Relaxed structures: Fd-3m MgCu2(100) on Pm-3m HoTl(110)

5 cells of MgCu2(100) on 6 of HoTl(110), with [031] along [1-10]; the film is strained by +2.0% and −3.8% in the plane and +1.1% along its normal. The learned potential PET-MAD placed the film on the substrate, for up to three pairs of terminations. DFT then relaxed up to 6 Å on each side of the interface, with the rest of the substrate held and the rest of the film rigid, and the same atoms of each slab alone.

The interface (70 Cu, 30 Ho, 35 Mg and 30 Tl atoms), relaxed in r2SCAN+rVV10:
165
Lattice="0 10.553 0 -11.1932 0 0 0 0 38.4" pbc="T T F"
Tl -9.335 2.643 7.121
Tl -5.604 2.643 7.121
Tl -1.873 2.643 7.121
Tl -9.335 7.92 7.121
Tl -5.604 7.92 7.121
Tl -1.873 7.92 7.121
Ho -7.469 0.007 7.226
Ho -3.738 0.007 7.226
Ho -0.007 0.007 7.226
Ho -7.469 5.284 7.226
Ho -3.738 5.284 7.226
Ho -0.007 5.284 7.226
Tl -9.331 0.008 9.916
Tl -5.6 0.008 9.916
Tl -1.869 0.008 9.916
Ho -7.464 2.643 9.923
Ho -3.733 2.643 9.923
Ho -0.002 2.643 9.923
Tl -9.331 5.284 9.916
Tl -5.6 5.284 9.916
Tl -1.869 5.284 9.916
Ho -7.464 7.919 9.923
Ho -3.733 7.919 9.923
Ho -0.002 7.919 9.923
Ho -7.462 0 12.59
Ho -3.731 0 12.59
Ho 0 0 12.59
Tl -9.328 2.638 12.59
Tl -5.597 2.638 12.59
Tl -1.865 2.638 12.59
Ho -7.462 5.277 12.59
Ho -3.731 5.277 12.59
Ho 0 5.277 12.59
Tl -9.328 7.915 12.59
Tl -5.597 7.915 12.59
Tl -1.865 7.915 12.59
Tl -9.268 0.05 15.235
Ho -7.409 2.605 15.238
Ho -0.034 2.668 15.236
Tl -9.304 5.287 15.192
Tl -5.614 5.263 15.195
Ho -7.512 7.946 15.235
Ho -3.69 7.88 15.233
Tl -5.65 10.5 15.233
Tl -1.86 10.551 15.189
Ho -3.674 2.636 15.329
Tl -1.864 5.273 15.305
Ho -0.05 7.917 15.332
Tl -5.638 7.9 17.743
Ho -11.169 0.142 17.797
Tl -5.545 2.517 17.835
Tl -9.275 2.656 17.752
Tl -9.36 8.04 17.843
Ho -3.736 10.409 17.788
Ho -11.163 5.175 17.911
Ho -3.755 5.383 17.922
Ho -7.459 5.278 18.001
Tl -2.074 2.585 18.333
Tl -1.638 7.966 18.323
Ho -7.445 -0.001 18.707
Cu -7.437 2.767 19.936
Cu -7.437 7.781 19.939
Cu -5.277 3.961 20.025
Cu -9.591 6.573 20.019
Cu -9.702 1.425 20.067
Cu -5.168 9.124 20.062
Cu -0.824 0.681 20.232
Cu -2.793 4.597 20.232
Cu -0.876 5.957 20.242
Cu -2.846 9.875 20.215
Mg -5.092 1.147 20.76
Mg -9.781 9.4 20.762
Mg -0.564 3.225 20.914
Mg -3.102 7.332 20.92
Mg -7.427 5.276 21.109
Cu -7.912 1.066 21.687
Cu -6.955 9.484 21.686
Cu -9.083 3.14 21.767
Cu -10.265 5.258 21.837
Cu -4.598 5.295 21.829
Cu -5.78 7.413 21.766
Cu -2.477 1.031 21.902
Cu -3.613 3.144 21.876
Cu -0.059 7.408 21.883
Cu -1.202 9.517 21.902
Mg -10.752 1.049 22.677
Mg -6.306 3.129 22.677
Mg -8.558 7.42 22.676
Mg -4.113 9.504 22.674
Mg -1.836 5.274 22.763
Cu -6.319 0.502 23.517
Cu -8.547 10.049 23.517
Cu -4.116 1.578 23.585
Cu -1.842 2.646 23.551
Cu -10.771 3.668 23.556
Cu -8.555 4.734 23.561
Cu -6.306 5.816 23.561
Cu -4.093 6.882 23.555
Cu -1.83 7.905 23.554
Cu -10.75 8.975 23.587
Mg -1.836 -0.001 24.421
Mg -8.536 2.105 24.402
Mg -4.091 4.226 24.432
Mg -10.772 6.325 24.433
Mg -6.327 8.446 24.401
Cu -5.753 2.109 25.316
Cu -0.156 2.109 25.315
Cu -6.872 4.22 25.315
Cu -1.276 4.22 25.316
Cu -7.991 6.33 25.316
Cu -2.395 6.33 25.315
Cu -9.111 8.441 25.315
Cu -3.514 8.441 25.316
Cu -10.23 10.552 25.316
Cu -4.634 10.552 25.315
Mg -2.956 2.109 26.174
Mg -9.672 4.22 26.174
Mg -5.195 6.33 26.174
Mg -0.718 8.441 26.174
Mg -7.433 10.551 26.174
Cu -0.717 0.523 27.041
Cu -9.669 1.586 27.039
Cu -7.433 2.633 27.041
Cu -5.192 3.696 27.039
Cu -2.956 4.744 27.041
Cu -0.714 5.807 27.039
Cu -9.672 6.855 27.041
Cu -7.43 7.918 27.039
Cu -5.194 8.965 27.041
Cu -2.953 10.028 27.039
Mg -5.195 1.054 27.886
Mg -0.717 3.164 27.886
Mg -7.433 5.275 27.886
Mg -2.956 7.386 27.886
Mg -9.672 9.496 27.886
Cu -8.004 1.051 28.779
Cu -2.395 1.062 28.776
Cu -9.111 3.173 28.776
Cu -3.526 3.162 28.779
Cu -10.242 5.272 28.779
Cu -4.633 5.283 28.776
Cu -5.765 7.383 28.779
Cu -0.156 7.394 28.776
Cu -6.872 9.505 28.776
Cu -1.288 9.494 28.779
Mg -10.796 1.055 29.638
Mg -6.319 3.166 29.638
Mg -1.841 5.277 29.638
Mg -8.557 7.387 29.638
Mg -4.08 9.498 29.638
Cu -6.307 0.556 30.499
Cu -4.087 1.556 30.503
Cu -1.83 2.667 30.499
Cu -10.803 3.667 30.503
Cu -8.546 4.777 30.499
Cu -6.326 5.777 30.503
Cu -4.069 6.888 30.499
Cu -1.849 7.888 30.503
Cu -10.784 8.999 30.499
Cu -8.565 9.998 30.503
Mg -8.562 2.109 31.277
Mg -4.084 4.219 31.277
Mg -10.8 6.33 31.277
Mg -6.323 8.441 31.277
Mg -1.846 10.551 31.277

The strained slab of Fd-3m MgCu2(100) alone (70 Cu and 35 Mg atoms), relaxed in r2SCAN+rVV10:
105
Lattice="0 10.553 0 -11.1932 0 0 0 0 25.6" pbc="T T F"
Cu -0.669 0.539 7.226
Cu -9.707 1.57 7.226
Cu -7.385 2.65 7.226
Cu -5.23 3.681 7.226
Cu -2.908 4.761 7.226
Cu -0.753 5.792 7.226
Cu -9.624 6.871 7.226
Cu -7.468 7.902 7.226
Cu -5.146 8.982 7.226
Cu -2.991 10.013 7.226
Mg -5.188 1.055 7.832
Mg -0.711 3.166 7.832
Mg -7.427 5.276 7.832
Mg -2.949 7.387 7.832
Mg -9.665 9.497 7.832
Cu -7.995 1.042 8.858
Cu -2.381 1.068 8.857
Cu -9.097 3.179 8.857
Cu -3.518 3.152 8.858
Cu -10.234 5.263 8.858
Cu -4.619 5.289 8.857
Cu -5.757 7.374 8.858
Cu -0.142 7.4 8.857
Cu -6.858 9.51 8.857
Cu -1.28 9.484 8.858
Mg -10.785 1.055 9.729
Mg -6.307 3.165 9.729
Mg -1.83 5.276 9.729
Mg -8.546 7.386 9.729
Mg -4.069 9.497 9.729
Cu -6.299 0.528 10.592
Cu -4.078 1.581 10.592
Cu -1.821 2.639 10.592
Cu -10.794 3.692 10.592
Cu -8.537 4.749 10.592
Cu -6.316 5.803 10.592
Cu -4.06 6.86 10.592
Cu -1.839 7.913 10.592
Cu -10.776 8.97 10.592
Cu -8.555 10.024 10.592
Mg -1.83 -0.001 11.455
Mg -8.546 2.11 11.455
Mg -4.068 4.221 11.455
Mg -10.784 6.331 11.455
Mg -6.307 8.442 11.455
Cu -5.747 2.109 12.363
Cu -0.151 2.109 12.362
Cu -6.866 4.22 12.362
Cu -1.27 4.22 12.363
Cu -7.986 6.331 12.363
Cu -2.389 6.331 12.362
Cu -9.105 8.441 12.362
Cu -3.508 8.441 12.363
Cu -10.224 10.552 12.363
Cu -4.628 10.552 12.362
Mg -2.95 2.109 13.221
Mg -9.666 4.22 13.221
Mg -5.189 6.33 13.221
Mg -0.712 8.441 13.221
Mg -7.428 10.552 13.221
Cu -0.711 0.523 14.088
Cu -9.663 1.586 14.085
Cu -7.427 2.634 14.088
Cu -5.186 3.697 14.085
Cu -2.95 4.744 14.088
Cu -0.709 5.807 14.085
Cu -9.666 6.855 14.088
Cu -7.425 7.918 14.085
Cu -5.189 8.966 14.088
Cu -2.947 10.028 14.085
Mg -5.189 1.054 14.933
Mg -0.711 3.165 14.933
Mg -7.427 5.275 14.933
Mg -2.95 7.386 14.933
Mg -9.666 9.496 14.933
Cu -7.998 1.051 15.825
Cu -2.389 1.062 15.823
Cu -9.105 3.173 15.823
Cu -3.521 3.162 15.825
Cu -10.236 5.273 15.825
Cu -4.628 5.284 15.823
Cu -5.759 7.383 15.825
Cu -0.15 7.394 15.823
Cu -6.866 9.505 15.823
Cu -1.282 9.494 15.825
Mg -10.79 1.056 16.685
Mg -6.313 3.166 16.685
Mg -1.836 5.277 16.685
Mg -8.552 7.387 16.685
Mg -4.074 9.498 16.685
Cu -6.301 0.557 17.546
Cu -1.824 2.667 17.546
Cu -8.54 4.778 17.546
Cu -4.063 6.888 17.546
Cu -10.779 8.999 17.546
Cu -4.082 1.556 17.55
Cu -10.798 3.667 17.55
Cu -6.32 5.777 17.55
Cu -1.843 7.888 17.55
Cu -8.559 9.999 17.55
Mg -8.556 2.109 18.324
Mg -4.078 4.22 18.324
Mg -10.794 6.33 18.324
Mg -6.317 8.441 18.324
Mg -1.84 10.552 18.324

The interface (70 Cu, 30 Ho, 35 Mg and 30 Tl atoms), relaxed in r2SCAN+rVV10:
165
Lattice="0 10.553 0 -11.1932 0 0 0 0 38.4" pbc="T T F"
Tl -9.335 2.643 7.212
Tl -5.604 2.643 7.212
Tl -1.873 2.643 7.212
Tl -9.335 7.92 7.212
Tl -5.604 7.92 7.212
Tl -1.873 7.92 7.212
Ho -7.469 0.007 7.317
Ho -3.738 0.007 7.317
Ho -0.007 0.007 7.317
Ho -7.469 5.284 7.317
Ho -3.738 5.284 7.317
Ho -0.007 5.284 7.317
Tl -9.331 0.008 10.007
Tl -5.6 0.008 10.007
Tl -1.869 0.008 10.007
Ho -7.464 2.643 10.014
Ho -3.733 2.643 10.014
Ho -0.002 2.643 10.014
Tl -9.331 5.284 10.007
Tl -5.6 5.284 10.007
Tl -1.869 5.284 10.007
Ho -7.464 7.919 10.014
Ho -3.733 7.919 10.014
Ho -0.002 7.919 10.014
Ho -7.462 0 12.681
Ho -3.731 0 12.681
Ho 0 0 12.681
Tl -9.328 2.638 12.681
Tl -5.597 2.638 12.681
Tl -1.865 2.638 12.681
Ho -7.462 5.277 12.681
Ho -3.731 5.277 12.681
Ho 0 5.277 12.681
Tl -9.328 7.915 12.681
Tl -5.597 7.915 12.681
Tl -1.865 7.915 12.681
Ho -7.611 2.627 15.248
Ho -3.63 2.667 15.222
Tl -9.216 5.338 15.163
Tl -1.878 5.286 15.296
Tl -5.638 10.517 15.307
Ho -0.074 2.523 15.363
Tl -5.591 5.292 15.414
Ho -11.188 7.958 15.357
Tl -1.863 10.469 15.372
Ho -3.767 7.892 15.486
Tl -9.312 10.487 15.474
Ho -7.418 7.889 15.581
Tl -5.64 2.664 17.457
Ho -10.894 5.234 17.646
Ho -3.725 0.359 17.93
Tl -9.422 2.462 17.921
Tl -1.792 7.654 18.086
Tl -9.375 7.901 18.146
Ho -3.611 5.076 18.236
Tl -1.578 2.679 18.256
Ho -7.432 5.024 18.275
Ho -0.181 10.322 18.33
Ho -7.317 10.52 18.32
Tl -5.184 7.874 18.406
Mg -5.271 2.937 20.151
Mg -7.406 7.519 20.219
Mg -0.961 5.129 20.286
Mg -2.847 9.251 20.268
Mg -9.498 1.116 20.37
Cu -9.702 3.805 20.488
Cu -5.272 5.7 20.55
Cu -5.111 0.29 20.566
Cu -2.855 1.402 20.605
Cu -0.638 7.873 20.722
Cu -9.645 9.052 20.655
Cu -0.659 2.45 20.818
Cu -3.03 6.642 20.835
Cu -7.484 4.652 20.966
Cu -7.331 10.096 21.04
Mg -9.689 6.273 21.549
Mg -0.632 10.462 21.748
Mg -3.07 4.054 21.759
Mg -5.147 8.352 21.809
Mg -7.355 2.071 21.914
Cu -4.597 1.966 22.533
Cu -10.165 2.111 22.632
Cu -0.117 4.139 22.555
Cu -5.693 4.164 22.578
Cu -6.81 6.277 22.604
Cu -1.219 6.275 22.597
Cu -2.369 8.315 22.617
Cu -7.998 8.377 22.625
Cu -3.454 10.48 22.552
Cu -9.107 10.471 22.678
Mg -1.786 2.029 23.446
Mg -10.736 8.34 23.431
Mg -8.565 4.198 23.488
Mg -4.033 6.235 23.487
Mg -6.243 10.467 23.547
Cu -4.024 3.591 24.34
Cu -1.799 4.676 24.328
Cu -10.749 5.718 24.341
Cu -1.781 9.941 24.331
Cu -10.768 0.474 24.366
Cu -8.514 1.515 24.378
Cu -6.25 2.573 24.356
Cu -8.52 6.784 24.352
Cu -6.285 7.844 24.365
Cu -4.024 8.903 24.355
Mg -4.008 0.982 25.201
Mg -10.764 3.094 25.216
Mg -6.277 5.199 25.197
Mg -1.783 7.31 25.212
Mg -8.525 9.417 25.222
Cu -6.832 0.979 26.103
Cu -1.236 0.979 26.105
Cu -7.952 3.09 26.105
Cu -2.355 3.09 26.103
Cu -9.071 5.201 26.103
Cu -3.474 5.201 26.105
Cu -10.19 7.311 26.105
Cu -4.594 7.311 26.103
Cu -5.713 9.422 26.105
Cu -0.117 9.422 26.103
Mg -9.632 0.979 26.961
Mg -5.154 3.09 26.961
Mg -0.677 5.2 26.961
Mg -7.393 7.311 26.961
Mg -2.916 9.422 26.961
Cu -5.153 0.451 27.836
Cu -2.914 1.512 27.836
Cu -0.676 2.561 27.836
Cu -9.63 3.622 27.836
Cu -7.392 4.672 27.836
Cu -5.152 5.733 27.836
Cu -2.915 6.782 27.836
Cu -0.675 7.843 27.836
Cu -9.63 8.893 27.836
Cu -7.391 9.954 27.836
Mg -7.392 2.035 28.677
Mg -2.915 4.145 28.677
Mg -9.631 6.256 28.677
Mg -5.154 8.367 28.677
Mg -0.676 10.477 28.677
Cu -10.188 2.042 29.556
Cu -4.6 2.032 29.556
Cu -0.123 4.143 29.556
Cu -5.711 4.153 29.556
Cu -6.838 6.253 29.556
Cu -1.234 6.264 29.556
Cu -7.949 8.374 29.556
Cu -2.361 8.364 29.556
Cu -9.077 10.475 29.556
Cu -3.472 10.485 29.556
Mg -1.795 2.039 30.512
Mg -8.511 4.15 30.512
Mg -4.034 6.26 30.512
Mg -10.75 8.371 30.512
Mg -6.273 10.482 30.512
Cu -10.793 0.434 31.185
Cu -8.468 1.532 31.183
Cu -6.316 2.545 31.185
Cu -3.99 3.643 31.183
Cu -1.839 4.656 31.185
Cu -10.706 5.753 31.183
Cu -8.555 6.766 31.185
Cu -6.229 7.864 31.183
Cu -4.077 8.877 31.185
Cu -1.752 9.975 31.183

The strained slab of Fd-3m MgCu2(100) alone (70 Cu and 35 Mg atoms), relaxed in r2SCAN+rVV10:
105
Lattice="0 10.553 0 -11.1932 0 0 0 0 25.6" pbc="T T F"
Mg -9.611 0.982 7.22
Mg -5.136 3.091 7.219
Mg -0.658 5.202 7.219
Mg -7.374 7.312 7.219
Mg -2.896 9.423 7.22
Cu -5.149 0.422 8.015
Cu -2.882 1.54 8.015
Cu -0.673 2.534 8.015
Cu -9.598 3.65 8.015
Cu -7.388 4.643 8.015
Cu -5.121 5.76 8.015
Cu -2.911 6.754 8.015
Cu -0.643 7.871 8.015
Cu -9.627 8.864 8.015
Cu -7.359 9.982 8.015
Mg -7.373 2.035 8.878
Mg -2.896 4.146 8.877
Mg -9.612 6.257 8.878
Mg -5.135 8.367 8.876
Mg -0.657 10.478 8.877
Cu -10.167 2.039 9.747
Cu -4.581 2.032 9.747
Cu -0.103 4.143 9.748
Cu -5.689 4.15 9.747
Cu -6.82 6.253 9.747
Cu -1.212 6.261 9.747
Cu -7.928 8.371 9.747
Cu -2.341 8.364 9.747
Cu -9.058 10.475 9.747
Cu -3.45 10.482 9.747
Mg -1.776 2.035 10.637
Mg -8.492 4.146 10.638
Mg -4.015 6.257 10.637
Mg -10.731 8.367 10.638
Mg -6.253 10.477 10.638
Cu -10.732 0.454 11.493
Cu -8.492 1.506 11.493
Cu -6.255 2.565 11.493
Cu -4.015 3.617 11.493
Cu -1.777 4.675 11.493
Cu -10.731 5.728 11.493
Cu -8.493 6.786 11.493
Cu -6.253 7.838 11.493
Cu -4.016 8.897 11.493
Cu -1.776 9.949 11.493
Mg -4.014 0.98 12.354
Mg -10.731 3.09 12.354
Mg -6.254 5.201 12.354
Mg -1.776 7.312 12.354
Mg -8.492 9.422 12.354
Cu -6.813 0.979 13.248
Cu -1.216 0.979 13.249
Cu -7.932 3.09 13.249
Cu -2.336 3.09 13.248
Cu -9.052 5.201 13.248
Cu -3.455 5.201 13.249
Cu -10.171 7.311 13.249
Cu -4.574 7.311 13.248
Cu -5.694 9.422 13.249
Cu -0.097 9.422 13.248
Mg -9.612 0.979 14.106
Mg -5.135 3.09 14.106
Mg -0.657 5.2 14.106
Mg -7.373 7.311 14.106
Mg -2.896 9.422 14.106
Cu -5.134 0.451 14.981
Cu -2.894 1.512 14.98
Cu -0.656 2.561 14.981
Cu -9.61 3.622 14.98
Cu -7.372 4.672 14.981
Cu -5.133 5.733 14.98
Cu -2.895 6.782 14.981
Cu -0.655 7.843 14.98
Cu -9.611 8.893 14.981
Cu -7.371 9.954 14.98
Mg -7.373 2.035 15.822
Mg -2.895 4.145 15.822
Mg -9.611 6.256 15.822
Mg -5.134 8.367 15.822
Mg -0.657 10.477 15.822
Cu -10.169 2.042 16.701
Cu -4.58 2.032 16.701
Cu -0.103 4.143 16.701
Cu -5.691 4.153 16.701
Cu -6.819 6.253 16.701
Cu -1.214 6.264 16.701
Cu -7.93 8.374 16.701
Cu -2.342 8.364 16.701
Cu -9.058 10.475 16.701
Cu -3.453 10.485 16.701
Mg -1.776 2.039 17.657
Mg -8.492 4.15 17.657
Mg -4.015 6.26 17.657
Mg -10.73 8.371 17.657
Mg -6.253 10.482 17.657
Cu -10.774 0.434 18.329
Cu -8.448 1.532 18.328
Cu -6.296 2.545 18.329
Cu -3.971 3.643 18.328
Cu -1.819 4.656 18.329
Cu -10.687 5.753 18.328
Cu -8.535 6.766 18.329
Cu -6.21 7.864 18.328
Cu -4.058 8.877 18.329
Cu -1.732 9.975 18.328
